Relaxed surfaces of SrRh (Cmcm)

Miller indices refer to the conventional cell with roughly a = 4.7 Å, b = 10.3 Å, c = 4.5 Å. A slab's termination, or an adsorbate's site, needn't be the most stable one. Unless it was free, the lattice is the bulk crystal's, which may come from another functional.

A (010) slab (4 Rh and 4 Sr atoms), relaxed in RPBE:
8
Lattice="4.5818 0 0 0 4.7834 0 0 0 23.808" pbc="T T F"
Sr 1.145 0 7.697
Rh 3.436 2.392 8.801
Rh 1.145 2.392 9.671
Sr 3.436 0 10.769
Sr 1.145 2.392 13.039
Rh 3.436 0 14.137
Rh 1.145 0 15.007
Sr 3.436 2.392 16.111

A (010) slab with H added as an adsorbate (1 H, 8 Rh and 8 Sr atoms), relaxed in RPBE with the first 8 atoms held:
17
Lattice="4.5818 4.7834 0 -4.5818 4.7834 0 0 0 23.808" pbc="T T F"
Sr -3.436 4.783 6.447
Sr 1.145 4.783 6.447
Rh -1.145 2.392 7.551
Rh -1.145 7.175 7.551
Rh 1.145 2.392 8.421
Rh 1.145 7.175 8.421
Sr -1.145 4.783 9.519
Sr 3.436 4.783 9.519
Sr 1.145 2.415 11.771
Sr 1.145 7.159 11.776
Rh -1.162 4.79 12.895
Rh 3.453 4.79 12.895
Rh -3.436 4.81 13.844
Rh 1.145 4.788 13.751
Sr -1.141 2.398 14.854
Sr -1.15 7.181 14.854
H -3.436 4.897 15.486

A (010) slab with H added as an adsorbate (1 H, 8 Rh and 8 Sr atoms), relaxed in RPBE with the first 8 atoms held:
17
Lattice="4.5818 4.7834 0 -4.5818 4.7834 0 0 0 23.808" pbc="T T F"
Sr -3.436 4.783 6.447
Sr 1.145 4.783 6.447
Rh -1.145 2.392 7.551
Rh -1.145 7.175 7.551
Rh 1.145 2.392 8.421
Rh 1.145 7.175 8.421
Sr -1.145 4.783 9.519
Sr 3.436 4.783 9.519
Sr 1.135 2.41 11.825
Sr 1.135 7.157 11.825
Rh 3.508 4.783 12.812
Rh -1.13 4.783 13.077
Rh -3.441 4.783 13.799
Rh 1.267 4.783 13.824
H -0.355 4.783 14.67
Sr -1.169 2.285 14.914
Sr -1.169 7.282 14.914

A (010) slab with CH3 added as an adsorbate (1 C, 3 H, 8 Rh and 8 Sr atoms), relaxed in RPBE with the first 8 atoms held:
20
Lattice="4.5818 4.7834 0 -4.5818 4.7834 0 0 0 23.808" pbc="T T F"
Sr -3.436 4.783 6.447
Sr 1.145 4.783 6.447
Rh -1.145 2.392 7.551
Rh -1.145 7.175 7.551
Rh 1.145 2.392 8.421
Rh 1.145 7.175 8.421
Sr -1.145 4.783 9.519
Sr 3.436 4.783 9.519
Sr 1.145 2.398 11.77
Sr 1.145 7.174 11.768
Rh -1.19 4.762 12.903
Rh 3.481 4.762 12.903
Rh 1.145 4.767 13.739
Rh -3.436 4.682 13.964
Sr -1.157 2.371 14.808
Sr -1.134 7.154 14.808
C -3.436 4.249 16.067
H 1.145 7.957 16.381
H -4.313 4.682 16.589
H -2.56 4.682 16.589

A (010) slab with CH3 added as an adsorbate (1 C, 3 H, 8 Rh and 8 Sr atoms), relaxed in RPBE with the first 8 atoms held:
20
Lattice="4.5818 4.7834 0 -4.5818 4.7834 0 0 0 23.808" pbc="T T F"
Sr -3.436 4.783 6.447
Sr 1.145 4.783 6.447
Rh -1.145 2.392 7.551
Rh -1.145 7.175 7.551
Rh 1.145 2.392 8.421
Rh 1.145 7.175 8.421
Sr -1.145 4.783 9.519
Sr 3.436 4.783 9.519
Sr 1.149 2.401 11.773
Sr 1.148 7.167 11.771
Rh -1.18 4.781 12.921
Rh 3.478 4.78 12.885
Rh 1.156 4.781 13.759
Rh -3.442 4.767 13.941
Sr -1.143 2.389 14.809
Sr -1.135 7.171 14.81
C -3.511 4.712 16.084
H 0.019 9.507 16.453
H -3.064 3.82 16.578
H -3.037 5.573 16.605
